Relaxed structures from a DFT study of Zr on Al's site in Al2O3 (R-3c)

They can include metastable forms and reference structures, such as a clean host or a free molecule. Learned potentials proposed many of the starting structures, and made any amorphous part.

A periodic cell (Al75O114Zr, charge -1, net moment 2 μB), relaxed in r2SCAN:
190
Lattice="4.7594 10.9914 -4.332 7.1392 -9.6175 -4.332 -11.8986 -1.3739 -4.332" pbc="T T T"
O -0.737 -1.484 -11.903
O 1.65 0.114 -11.92
O -0.917 1.378 -11.923
Al -0.001 0.001 -11.076
Al 0.011 -2.745 -10.585
Al -2.378 1.375 -10.589
Al 2.379 1.374 -10.597
O 3.105 -2.861 -9.755
O -4.014 -1.259 -9.759
O 0.732 -1.262 -9.754
O 5.486 -1.26 -9.755
O -1.455 0 -9.755
O 3.301 0 -9.762
O 0.728 1.262 -9.762
O 5.485 1.265 -9.754
O -1.651 2.863 -9.755
O 3.108 2.859 -9.762
O 0.921 4.118 -9.754
O -1.648 -5.37 -9.739
O -3.836 -4.104 -9.732
O 0.922 -4.125 -9.743
O -1.642 -2.853 -9.747
O -4.02 1.266 -9.747
O -3.837 4.12 -9.746
O -1.654 5.385 -9.743
Al -4.766 -5.478 -8.891
Al 0.002 -5.499 -8.904
Al -2.374 -1.371 -8.905
Al 2.382 -1.372 -8.914
Al 7.132 -1.37 -8.905
Al -4.754 2.744 -8.903
Al 0 2.744 -8.914
Al 4.756 2.749 -8.914
Al -2.384 6.868 -8.904
Al -4.756 -8.227 -8.424
Al -2.373 -4.125 -8.421
Al 2.375 -4.121 -8.423
Al -4.756 -0.011 -8.414
Al 0.003 0.004 -8.425
Al 4.754 0.001 -8.425
Al 9.517 0.008 -8.421
Al -2.377 4.124 -8.423
Al 2.381 4.117 -8.425
Al -4.777 8.238 -8.424
O -0.925 -9.62 -7.588
O -3.106 -8.356 -7.588
O -5.496 -6.76 -7.565
O -0.728 -6.765 -7.591
O -3.297 -5.49 -7.571
O 1.458 -5.498 -7.583
O -5.487 -4.248 -7.575
O -0.723 -4.239 -7.583
O 4.015 -4.227 -7.579
O -3.081 -2.646 -7.576
O 1.646 -2.643 -7.588
O 6.408 -2.629 -7.584
O -5.579 -1.443 -7.597
O -0.916 -1.372 -7.586
O 3.843 -1.399 -7.621
O 8.59 -1.345 -7.576
O -3.101 -0.114 -7.584
O 1.656 -0.118 -7.608
O 6.405 -0.107 -7.586
O -5.448 1.505 -7.574
O -0.754 1.492 -7.62
O 4.033 1.493 -7.608
O 8.79 1.494 -7.583
O 1.449 2.746 -7.608
O 6.224 2.746 -7.588
O -3.289 2.757 -7.579
O -5.484 4.015 -7.581
O -0.732 4.017 -7.588
O 4.049 4.028 -7.62
O 8.791 4.012 -7.583
O -7.857 5.616 -7.575
O -3.112 5.607 -7.583
O 1.649 5.6 -7.586
O -5.677 6.864 -7.565
O -0.93 6.866 -7.583
O -3.116 8.134 -7.591
O -7.528 -0.143 -7.523
Al -7.142 -6.871 -6.738
Al -2.379 -6.87 -6.744
Al 2.379 -6.867 -6.738
Al -4.724 -2.776 -6.74
Al -0.002 -2.752 -6.737
Al 4.759 -2.744 -6.745
Al 9.525 -2.703 -6.74
Al -7.111 1.402 -6.737
Al -2.377 1.372 -6.745
Al 2.379 1.374 -6.734
Al 7.143 1.374 -6.737
Al -4.758 5.494 -6.738
Al -0.003 5.499 -6.737
Al 4.755 5.493 -6.745
Al -2.381 9.616 -6.744
Al 2.371 -9.609 -6.253
Al -4.763 -5.507 -6.253
Al 0 -5.499 -6.257
Al 4.749 -5.484 -6.258
Al -2.377 -1.379 -6.256
Al 2.38 -1.387 -6.275
Al 7.142 -1.369 -6.256
Al -4.744 2.75 -6.258
Al -0.012 2.753 -6.275
Al 4.77 2.755 -6.275
Al -2.383 6.87 -6.257
Al 2.373 6.869 -6.256
Al 7.133 6.855 -6.258
Al -7.078 -1.373 -6.249
Al -9.551 2.801 -6.249
O 3.185 0.051 -5.524
O 0.831 1.337 -5.524
O 3.122 2.733 -5.524
O 3.111 -8.13 -5.411
O 0.925 -6.872 -5.423
O 5.674 -6.864 -5.416
O -1.653 -5.611 -5.423
O 3.106 -5.608 -5.414
O 7.85 -5.578 -5.355
O -8.792 -4.019 -5.416
O -4.03 -4.022 -5.415
O 0.726 -4.023 -5.415
O 5.484 -4.008 -5.411
O -6.207 -2.759 -5.407
O -1.464 -2.765 -5.427
O 3.298 -2.758 -5.42
O -8.79 -1.478 -5.445
O -4.017 -1.496 -5.4
O 0.718 -1.508 -5.43
O 5.5 -1.498 -5.422
O -6.376 0.111 -5.356
O -1.668 0.107 -5.422
O -8.604 1.37 -5.445
O -3.834 1.376 -5.411
O 5.705 1.376 -5.43
O -6.402 2.64 -5.416
O -1.659 2.644 -5.42
O -4.03 4.235 -5.414
O 5.498 4.235 -5.42
O 0.715 4.253 -5.43
O -1.468 5.503 -5.415
O 3.306 5.512 -5.422
O 0.716 6.771 -5.427
O 5.488 6.753 -5.411
O 3.092 8.348 -5.4
O 0.911 9.622 -5.415
Al 4.76 -8.24 -4.572
Al -2.38 -4.129 -4.573
Al 2.373 -4.126 -4.571
Al -9.519 0 -4.582
Al -4.742 -0.004 -4.559
Al -0.018 -0.02 -4.583
Al 4.785 -0.005 -4.583
Al -2.38 4.129 -4.571
Al 2.37 4.147 -4.583
Al 4.746 8.229 -4.559
Al 2.38 -6.874 -4.091
Al -4.766 -2.753 -4.089
Al 4.759 -2.752 -4.094
Al -0.012 -2.747 -4.082
Al -7.127 1.362 -4.092
Al -2.383 1.376 -4.094
Al 0.006 5.504 -4.082
Al 4.762 5.497 -4.094
Zr 2.379 1.374 -3.898
O -0.928 -4.128 -3.252
O -0.84 -1.317 -3.265
O 4.047 -1.278 -3.251
O -0.75 1.255 -3.251
O 3.842 4.143 -3.251
O 1.658 5.507 -3.265
O 1.652 -5.4 -3.247
O 3.839 -4.129 -3.249
O -3.131 -2.88 -3.244
O 1.647 -2.904 -3.242
O -5.486 -1.27 -3.239
O 1.26 -0.279 -3.191
O -3.316 0.005 -3.243
O -5.486 1.269 -3.233
O -3.116 2.861 -3.249
O 1.507 3.17 -3.191
O -0.96 4.147 -3.242
Al -2.423 -1.391 -2.408
Al 2.389 -1.413 -2.406
Al -0.039 2.759 -2.405
Al -0.031 -0.054 -1.917
O -1.666 -0.116 -1.075
O 0.735 1.481 -1.113
O 0.904 -1.404 -1.024
